Relaxed crystal structures

Dy3GaO6 (Cmc21), relaxed in PBE:
{"group": "Cmc2_1", "cell": {"a": 8.906, "b": 11.169, "c": 5.445}, "sites": [["Dy", "4a", 0, 0.1018, 0], ["Dy", "8b", 0.1935, 0.3946, 0.0481], ["Ga", "4a", 0, 0.3069, 0.5787], ["O", "4a", 0, 0.2846, 0.2407], ["O", "4a", 0, 0.4612, 0.7222], ["O", "8b", 0.1602, 0.0162, 0.275], ["O", "8b", 0.1582, 0.236, 0.7576]]}

GaAl(BO3)2 (R-3), relaxed in PBE:
{"group": "R-3", "cell": {"a": 4.566, "c": 14.167}, "sites": [["Ga", "3a", 0, 0, 0], ["Al", "3b", 0, 0, 0.5], ["B", "6c", 0, 0, 0.248], ["O", "18f", 0.2981, -0.0105, 0.248]]}

ScGa(BO3)2 (R-3), relaxed in PBE:
{"group": "R-3", "cell": {"a": 4.702, "c": 14.997}, "sites": [["Ga", "3a", 0, 0, 0], ["Sc", "3b", 0, 0, 0.5], ["B", "6c", 0, 0, 0.2556], ["O", "18f", 0.3, 0.0108, 0.2535]]}

GaAlO3 (C2/m), relaxed in PBE:
{"group": "C2/m", "cell": {"a": 12.163, "b": 2.992, "c": 5.783, "beta": 104.26}, "sites": [["Ga", "4i", 0.091, 0, 0.7967], ["Al", "4i", 0.3399, 0, 0.682], ["O", "4i", 0.1644, 0, 0.1179], ["O", "4i", 0.5015, 0, 0.26], ["O", "4i", 0.8244, 0, 0.4383]]}

GaAlSiO4 (P63), relaxed in PBE:
{"group": "P6_3", "cell": {"a": 5.218, "c": 8.892}, "sites": [["Ga", "2a", 0, 0, 0.142], ["Al", "2b", "1/3", "2/3", 0.0289], ["Si", "2b", "1/3", "2/3", 0.4074], ["O", "6c", 0.6212, 0.0165, 0.9709], ["O", "2b", "1/3", "2/3", 0.2254]]}

Li2GaAlO4 (P2/m), relaxed in PBE:
{"group": "P2/m", "cell": {"a": 5.009, "b": 2.885, "c": 5.114, "beta": 109.14}, "sites": [["Ga", "1a", 0, 0, 0], ["Al", "1e", 0.5, 0.5, 0], ["Li", "1f", 0, 0.5, 0.5], ["Li", "1g", 0.5, 0, 0.5], ["O", "2m", 0.7304, 0, 0.2184], ["O", "2n", 0.2507, 0.5, 0.2214]]}
